Relaxed structures: amorphous Sn55In22Al13Zn10 oxide

A learned potential made each cell by melting and quenching, and DFT then relaxed it at 0 K.

A cell of the glass, with its volume free (Al4In8O62Sn20Zn4), relaxed in r2SCAN+rVV10:
98
Lattice="10.7342 0 0 0 10.7342 0 0 0 10.7342" pbc="T T T"
O 7.818 9.931 0.045
O 9.035 4.74 0.178
In 7.327 1.218 0.26
Sn 9.783 9.776 0.284
O 3.897 0.109 0.379
O 2.924 2.873 0.499
O 0.595 6.405 0.989
In 0.796 1.89 1.102
O 5.708 8.379 1.082
O 9.013 7.763 1.219
In 2.359 9.621 1.224
O 9.342 1.053 1.257
O 3.353 5.757 1.596
Sn 4.186 1.768 1.699
O 6.959 5.516 1.797
O 6.061 0.909 1.882
O 0.313 3.644 1.886
Al 9.496 4.361 1.875
O 0.326 9.345 1.861
Zn 7.194 7.424 1.96
O 2.271 0.991 2.309
Zn 1.478 5.17 2.301
O 8.246 3.262 2.416
O 5.016 3.48 2.435
Sn 10.574 7.539 2.567
In 5.509 9.685 2.743
Al 4.007 4.845 2.92
O 9.728 5.641 3.064
O 3.415 9.404 3.085
O 7.998 10.17 3.097
Sn 8.386 1.376 3.162
Sn 6.718 4.216 3.421
O 2.566 4.103 3.57
O 1.406 6.886 3.621
O 6.553 7.972 3.706
O 4.312 0.962 3.849
Al 2.657 0.264 3.914
O 5.179 5.533 4.021
O 10.001 1.504 4.222
O 6.9 2.344 4.312
O 9.566 7.913 4.331
O 1.432 9.893 4.638
O 7.61 5.433 4.811
Sn 7.978 9.1 4.769
In 2.43 7.989 5.018
O 1.92 1.598 5.122
Sn 9.529 5.964 5.086
Al 5.935 6.778 5.128
O 6.336 10.359 5.207
Sn 5.427 1.468 5.479
Sn 2.338 3.532 5.452
O 4.445 8 5.537
Sn 0.248 0.538 5.612
O 4.345 3.122 5.759
O 0.232 4.787 5.798
O 2.884 5.437 6.104
O 7.036 7.966 6.133
O 9.22 10.102 6.139
O 5.859 6.009 6.769
Sn 5.515 9.204 6.779
O 6.875 1.861 6.947
Zn 4.542 4.776 6.92
O 9.303 6.881 6.891
O 1.327 7.548 6.852
O 4.452 0.207 6.956
O 10.085 1.767 7.255
O 1.029 10.296 7.255
Sn 1.323 5.625 7.406
O 1.73 3.536 7.483
Zn 7.55 6.313 7.586
In 10.392 8.617 7.562
Sn 8.304 0.543 7.683
O 7.099 9.724 8.043
O 4.516 3.621 8.505
O 7.588 4.452 8.514
Sn 0.664 0.856 8.733
Sn 6.319 2.828 8.658
O 4.727 8.877 8.696
O 2.651 1.318 8.758
In 9.592 3.556 8.759
O 10.551 5.399 8.762
O 9.685 10.477 8.932
Sn 4.133 0.041 9.08
O 8.246 1.964 9.204
Sn 2.674 3.332 9.298
O 2.519 5.41 9.264
O 5.776 1.05 9.452
O 7.89 6.856 9.621
O 10.467 8.281 9.648
O 0.547 2.666 9.735
In 6.523 8.543 9.896
O 5.385 6.29 9.956
Sn 9.885 6.542 10.337
O 2.668 8.299 10.442
Sn 6.959 5.167 10.546
O 0.877 0.097 10.634
Sn 3.539 6.603 10.572
O 6.384 3.263 10.675

A cell of the glass, with its volume free (Al6In8O64Sn20Zn3), relaxed in r2SCAN+rVV10:
101
Lattice="10.7476 0 0 0 10.7476 0 0 0 10.7476" pbc="T T T"
O 4.062 0.071 0.131
O 10.077 6.825 0.148
Sn 0.176 10.629 0.065
O 0.898 4.132 0.155
Zn 6.324 10.546 0.233
O 1.587 1.259 0.361
Sn 5.438 3.597 0.367
O 9.264 9.387 0.392
Sn 8.541 2.649 0.509
O 1.336 9.012 0.527
O 4.984 5.48 1.038
Sn 5.877 7.317 0.984
O 7.226 3.987 1.108
O 1.7 6.415 1.297
O 7.643 0.984 1.567
O 4.007 8.177 1.644
Sn 3.257 1.301 1.736
O 6.946 9.076 1.652
Sn 0.016 7.523 1.89
O 9.683 3.304 2.024
Al 8.671 10.131 2
O 10.284 0.266 2.062
In 1.3 4.367 2.2
O 4.85 2.733 2.257
O 4.776 0.264 2.799
O 1.834 2.489 2.813
O 6.43 6.739 2.844
Sn 2.921 6.991 2.812
O 9.21 8.45 2.883
O 2.2 0.011 3.048
O 3.305 5.089 3.046
O 10.64 5.725 3.003
Sn 6.358 1.394 3.148
In 5.413 4.753 3.143
O 1.248 8.046 3.379
Al 8.746 3.534 3.495
O 7.012 3.246 3.637
Sn 0.569 1.126 3.659
Sn 7.289 8.387 3.69
O 7.866 10.477 3.683
In 3.668 9.89 4.253
O 9.574 2.193 4.376
O 3.618 7.796 4.47
O 8.762 4.938 4.607
O 5.707 9.148 4.709
Zn 0.378 8.799 4.945
O 10.426 10.558 4.914
O 1.68 4.687 4.982
Sn 10.668 5.545 4.992
O 5.634 5.333 5.166
O 6.564 1.277 5.272
Sn 8.652 0.657 5.382
O 7.317 7.384 5.475
Sn 5.096 7.276 5.756
O 10.198 7.291 5.818
O 1.502 1.693 5.856
O 3.916 0.308 5.955
Sn 7.458 5.477 6.075
O 1.816 9.309 6.163
O 10.554 4.286 6.6
O 8.005 9.953 6.624
In 5.854 10.341 6.6
In 5.622 2.624 6.652
Sn 1.831 3.55 6.652
O 3.906 3.661 6.748
O 3.499 6.444 6.708
O 7.438 3.658 6.923
Sn 2.25 0.26 7.165
O 8.92 1.445 7.263
O 5.052 8.581 7.278
Al 9.837 7.127 7.553
In 2.397 7.9 7.618
O 6.257 6.236 7.723
Sn 9.368 3.293 7.849
O 8.713 5.765 7.762
O 5.508 1.091 8.025
O 0.665 6.859 8.187
O 0.47 2.577 8.287
In 4.196 5.302 8.26
O 2.942 1.58 8.539
Sn 8.883 10.488 8.46
O 2.253 4.459 8.571
Zn 6.373 8.171 8.647
O 9.051 8.309 8.552
O 2.82 9.654 8.673
O 0.134 10.378 8.748
Al 7.333 5.342 9.048
O 5.76 4.409 9.303
O 7.198 9.915 9.34
Al 4.496 1.288 9.502
O 8.514 3.924 9.541
O 3.05 7.01 9.556
Sn 1.78 2.776 9.758
In 1.213 5.996 9.981
O 9.406 1.255 10.134
O 7.393 6.805 10.235
O 5.249 8.451 10.214
Al 8.841 7.899 10.252
O 5.996 1.767 10.433
Sn 3.269 8.877 10.523
O 3.628 2.734 10.68

A cell of the glass, with its volume free (Al4In8O62Sn20Zn4), relaxed in r2SCAN+rVV10:
98
Lattice="10.6725 0 0 0 10.6725 0 0 0 10.6725" pbc="T T T"
Sn 8.652 0.298 0.031
Zn 6.039 2.433 0.145
O 1.263 2.942 0.203
Sn 4.106 5.665 0.259
O 7.846 1.935 0.638
O 2.414 0.696 0.833
O 6.768 4.391 0.984
O 10.335 0.563 1.22
In 1.054 7.247 1.24
Sn 6.588 8.167 1.23
In 3.677 9.78 1.151
O 2.491 5.54 1.414
Zn 8.811 3.394 1.51
O 5.306 6.558 1.601
O 7.646 9.971 1.656
O 5.233 1.408 1.805
Al 1.178 1.911 1.764
O 2.641 8.294 2.091
O 10.187 8.479 2.14
O 2.577 2.921 2.522
O 10.596 3.085 2.501
O 0.09 5.939 2.606
O 7.729 6.994 2.564
O 5.145 9.188 2.625
Sn 6.627 5.224 2.803
Al 4.207 2.39 2.899
Sn 6.28 0.147 3.042
Sn 10.243 10.289 3.035
Sn 1.614 4.672 3.084
O 1.171 0.771 3.215
O 8.227 4.046 3.299
O 5.125 3.823 3.378
Sn 9.488 7.192 3.656
In 3.501 7.941 3.942
O 4.135 1.058 4.114
O 9.204 1.036 4.158
O 2.941 5.836 4.191
Sn 9.614 3.03 4.384
O 5.798 6.123 4.409
O 7.07 9.499 4.365
O 6.715 1.384 4.625
O 9.754 9.139 4.603
O 2.058 9.257 4.714
O 0.679 4.048 4.809
In 2.132 0.649 4.997
Sn 4.472 4.804 5.096
O 8.266 6.516 5.181
O 0.116 6.611 5.21
O 3.188 3.279 5.334
In 6.642 7.796 5.608
O 4.585 8.143 5.712
Sn 8.016 10.645 5.735
Sn 5.092 1.512 5.88
In 0.61 8.461 6
O 8.981 3.847 6.14
O 0.794 1.837 6.32
O 5.583 3.36 6.43
Sn 1.676 3.573 6.594
Sn 9.534 5.772 6.613
O 3.407 0.801 6.668
O 8.164 8.881 6.673
O 6.198 0.283 7.004
O 8.967 1.078 7.013
O 4.466 5.599 6.971
O 2.186 7.459 7.115
O 0.888 10.137 7.124
Sn 4.135 7.5 7.64
Zn 8.305 2.801 7.711
O 0.583 4.917 7.701
O 10.218 7.515 7.801
Al 2.482 10.509 7.781
Al 10.611 0.951 7.861
O 5.993 8.174 7.993
O 8.154 5.932 8.096
O 3.001 3.479 8.188
Sn 4.989 4.089 8.28
O 3.655 9.405 8.427
O 10.091 2.56 8.64
In 8.246 8.154 8.582
Sn 1.262 7.141 8.831
Sn 5.573 10.091 8.81
O 1.688 0.928 8.883
O 6.87 3.463 8.894
O 9.972 10.537 9.288
O 5.555 5.732 9.422
O 3.216 6.644 9.384
O 4.928 1.203 9.532
O 7.455 9.959 9.481
Sn 0.168 4.058 9.67
In 3.014 2.122 9.949
Sn 7.478 5.273 9.922
O 0.564 5.942 10.211
O 1.315 8.552 10.253
O 4.366 3.683 10.433
Zn 0.935 10.419 10.374
O 7.748 7.272 10.469
O 9.15 4.431 10.585
O 5.207 9.056 10.637

A cell of the glass, with its volume free (Al4In8O62Sn20Zn4), relaxed in r2SCAN+rVV10:
98
Lattice="10.7228 0 0 0 10.7228 0 0 0 10.7228" pbc="T T T"
O 10.284 3.414 0.105
Sn 0.774 1.619 0.201
O 10.399 6.037 0.277
In 10.668 8.153 0.266
Sn 4.16 10.173 0.375
O 8.759 9.016 0.527
O 7.504 3.883 0.617
O 5.39 6.517 0.842
O 2.45 0.546 0.862
O 7.359 0.925 0.877
O 2.919 5.532 0.911
Sn 7.16 7.675 0.926
O 6.111 9.386 0.874
Sn 0.989 4.714 1.018
O 2.005 2.995 1.053
O 4.784 3.074 1.299
O 3.459 8.475 1.388
O 10.181 1.14 1.67
O 0.806 9.17 1.848
In 8.341 2.432 1.927
Sn 4.751 4.957 1.901
O 4.593 0.356 2.14
O 8.408 6.861 2.237
Sn 3.311 1.957 2.317
Sn 6.547 10.528 2.603
O 0.66 4.764 2.913
Sn 2.538 8.725 3.11
O 8.409 9.943 3.125
Sn 10.464 10.388 3.108
O 8.935 3.912 3.151
O 6.317 5.006 3.212
Al 8.054 5.397 3.207
O 6.965 1.691 3.346
O 6.57 8.238 3.341
O 3.775 5.192 3.607
O 1.867 2.164 3.716
Al 8.339 8.072 3.879
O 1.567 7.254 4.047
O 4.242 2.443 4.191
In 10.596 3.149 4.162
Zn 1.935 5.437 4.186
O 10.012 8.609 4.164
O 1.474 10.007 4.3
O 9.95 1.135 4.42
O 5.832 10.473 4.536
O 8.373 6.348 4.642
O 3.785 8.604 4.621
Sn 5.241 4.914 5.028
Sn 5.893 1.705 5.093
Zn 8.584 0.012 5.221
Al 2.727 2.836 5.241
Sn 5.678 8.503 5.155
O 1.319 4.053 5.422
Sn 0.743 8.397 5.491
O 6.543 3.547 5.726
O 7.866 8.877 5.665
O 5.485 6.625 5.906
O 9.4 4.089 6.043
O 3.793 4.083 6.142
Al 8.953 5.778 6.196
O 7.449 1.075 6.334
O 10.3 6.959 6.478
O 2.09 1.934 6.687
O 10.379 9.772 6.739
O 4.838 1.268 6.853
O 1.923 7.708 7.005
O 5.394 9.105 7.066
In 8.087 2.875 7.23
O 7.875 6.611 7.337
In 0.56 3.637 7.394
Sn 8.804 8.379 7.444
O 10.041 1.97 7.504
In 3.552 8.65 7.721
Sn 0.612 0.511 7.823
In 6.241 0.105 7.886
Zn 3.743 4.789 7.937
O 2.455 10.446 8.124
Sn 3.442 1.628 8.265
O 1.855 4.99 8.313
Sn 0.721 6.624 8.339
O 9.98 5.114 8.428
Zn 6.419 6.106 8.487
O 7.303 4.182 8.715
O 7.754 9.574 8.651
O 4.5 6.37 8.759
O 10.148 8.054 8.917
O 4.366 3.264 8.989
O 7.497 1.487 9.051
O 1.554 2.001 9.108
O 4.825 0.731 9.633
O 4.251 8.787 9.676
O 10.419 0.199 9.758
O 1.767 7.478 9.896
In 6.082 2.757 10.121
Sn 8.812 4.864 10.074
O 7.657 6.566 10.066
Sn 8.43 10.708 10.19
Sn 3.65 7.055 10.521

A cell of the glass, with its volume free (Al6In8O64Sn20Zn3), relaxed in r2SCAN+rVV10:
101
Lattice="10.7775 0 0 0 10.7775 0 0 0 10.7775" pbc="T T T"
In 8.037 4.131 0.015
O 6.666 0.461 0.055
Sn 2.948 8.674 0.124
O 3.726 2.149 0.23
Sn 0.808 5.301 0.386
Sn 7.981 7.519 0.494
O 8.587 2.168 0.571
O 1.923 7.008 0.737
O 0.238 3.38 0.78
Sn 0.014 9.875 0.811
O 6.178 3.37 0.995
Al 5.705 9.381 1.097
Sn 2.073 2.458 1.221
O 7.533 5.777 1.231
O 2.411 4.453 1.399
O 4.476 8.038 1.387
O 0.375 1.053 1.477
In 3.818 6.031 1.592
O 1.788 9.336 1.78
In 6.762 1.496 1.934
O 7.393 8.819 1.871
O 0.002 6.101 2.159
O 10.056 8.91 2.452
O 5.459 10.534 2.491
Zn 6.765 4.597 2.706
O 8.353 0.378 2.901
Sn 1.098 7.747 2.879
O 8.485 3.716 3.029
O 2.892 2.071 3.068
O 4.976 5.187 3.11
In 9.912 1.667 3.203
Al 8.445 9.357 3.272
O 2.787 6.769 3.403
Sn 9.856 5.027 3.603
O 6.142 2.46 3.746
Zn 4.341 3.319 3.738
O 0.186 3.287 3.859
O 8.665 6.62 3.896
O 0.72 0.527 4.274
Sn 5.232 9.832 4.32
Al 2.418 1.013 4.401
O 6.986 8.785 4.4
O 1.023 8.461 4.763
Sn 4.119 6.225 4.865
O 3.474 10.506 4.934
O 0.389 5.646 4.995
O 9.166 9.425 5.016
O 3.4 4.408 5.127
O 4.591 8.15 5.279
Al 6.808 2.104 5.368
In 1.436 3.881 5.424
O 6.115 5.748 5.394
Sn 7.63 7.069 5.465
O 6.196 0.364 5.619
O 8.632 1.16 5.622
Sn 0.158 10.044 5.727
O 2.529 2.091 5.834
Zn 0.989 7.077 6.104
O 5.454 3.024 6.258
O 7.849 3.253 6.369
Sn 7.811 10.23 6.483
O 2.829 6.681 6.668
O 8.293 5.744 6.933
In 3.429 8.902 6.906
O 0.314 1.031 6.966
O 0.028 3.759 7.015
Sn 9.502 2.276 7.08
O 7.549 8.309 7.084
Sn 6.579 4.615 7.176
O 1.501 9.515 7.175
Sn 3.92 2.268 7.259
O 9.634 9.902 7.529
O 10.606 7.211 7.626
O 5.178 6.012 7.767
O 5.243 9.442 7.774
O 3.333 0.507 8.085
In 10.137 5.296 8.18
O 7.368 0.189 8.389
O 3.551 3.837 8.397
Sn 1.377 0.301 8.548
Sn 3.255 5.857 8.598
Sn 9.28 8.276 8.564
In 5.963 7.655 8.67
O 5.338 1.979 8.765
O 9.125 2.317 9.023
O 3.524 7.836 9.087
Sn 5.369 0.06 9.221
O 6.679 4.177 9.162
O 1.387 5.432 9.201
O 7.952 6.947 9.281
O 1.107 1.795 9.784
Al 8.131 0.948 9.879
O 1.367 9.673 10.007
Sn 4.913 3.496 10.145
O 9.737 5.239 10.208
O 9.694 0.174 10.282
O 4.324 5.431 10.376
O 6.448 8.638 10.384
O 9.754 8.307 10.572
Al 10.318 1.948 10.666
O 4.312 10.141 10.752

A cell of the glass, with its volume free (Al4In8O62Sn20Zn4), relaxed in r2SCAN+rVV10:
98
Lattice="10.7692 0 0 0 10.7692 0 0 0 10.7692" pbc="T T T"
O 10.168 1.065 0.052
O 1.329 6.356 0.129
O 3.414 4.101 0.196
O 7.129 8.528 0.233
Sn 4.101 6.07 0.418
O 0.016 3.613 0.46
Sn 7.402 6.517 0.465
O 9.985 8.899 0.514
O 7.852 3.199 0.556
O 6.646 0.542 0.807
O 4.01 8.02 0.809
Al 6.42 2.335 1.013
Sn 5.516 9.554 0.986
Sn 10.709 5.468 1.119
Sn 2.28 9.091 1.143
In 0.862 1.827 1.42
O 8.875 5.861 1.563
O 3.788 10.347 1.726
Al 3.793 3.61 1.893
O 6.011 6.476 1.879
O 1.111 10.482 2.093
O 3.537 5.385 2.223
O 5.476 3.141 2.277
O 1.441 7.773 2.427
O 2.696 2.388 2.487
In 10.275 9.006 2.522
O 0.712 5.102 2.937
O 6.215 9.143 2.853
In 3.137 0.482 3.426
O 0.224 2.08 3.407
O 7.761 1.636 3.603
Sn 2.364 6.294 3.6
Sn 5.866 7.206 3.69
O 9.584 7.324 3.692
O 8.724 4.11 3.874
O 8.889 9.806 3.937
In 6.697 3.479 3.977
O 3.929 7.543 4.015
Sn 7.007 10.597 4.09
O 5.146 0.596 4.281
Zn 1.71 3.111 4.375
O 5.864 5.338 4.398
Sn 10.128 5.459 4.444
Sn 9.47 2.342 4.628
O 3.022 4.547 4.573
O 2.306 9.71 4.623
O 1.095 6.489 5.159
O 6.856 8.165 5.152
O 2.486 1.497 5.308
Sn 8.921 8.278 5.386
O 0.072 3.77 5.523
Al 4.523 4.761 5.469
Zn 3.612 8.515 5.64
O 5.377 3.161 5.691
O 10.202 0.839 5.871
O 9.074 6.232 5.92
Sn 1.176 10.653 5.93
O 10.762 8.905 6.003
O 7.467 10.585 6.114
In 4.436 1.218 6.159
O 8.238 2.519 6.279
O 4.377 6.165 6.459
Al 0.942 7.527 6.571
O 4.565 9.864 6.711
O 2.436 8.117 7.142
In 6.449 8.996 7.165
Sn 8.749 0.838 7.416
Zn 0.243 3.446 7.421
Zn 6.709 3.411 7.391
O 8.399 8.133 7.443
O 1.915 0.106 7.738
O 7.082 5.319 7.689
Sn 8.906 6.092 7.917
O 0.168 6.63 7.857
O 4.536 1.399 8.183
O 4.84 3.975 8.226
Sn 5.198 5.956 8.24
O 1.981 3.773 8.266
O 10.314 1.897 8.378
O 5.398 7.922 8.507
O 9.938 10.132 8.535
In 3.51 9.139 8.59
O 9.706 4.402 8.746
O 7.387 10.271 8.744
O 7.583 2.053 8.753
In 1.568 5.645 8.999
Sn 3.527 2.862 9.328
O 3.451 6.423 9.307
Sn 0.764 0.378 9.381
Sn 6.026 0.837 9.476
O 8.727 6.933 9.74
Sn 8.754 9.011 9.751
Sn 9.285 2.806 10.038
O 1.866 9.458 10.005
O 4.787 10.116 9.951
O 5.875 5.687 10.249
O 2.111 1.635 10.264
O 5.175 2.319 10.513
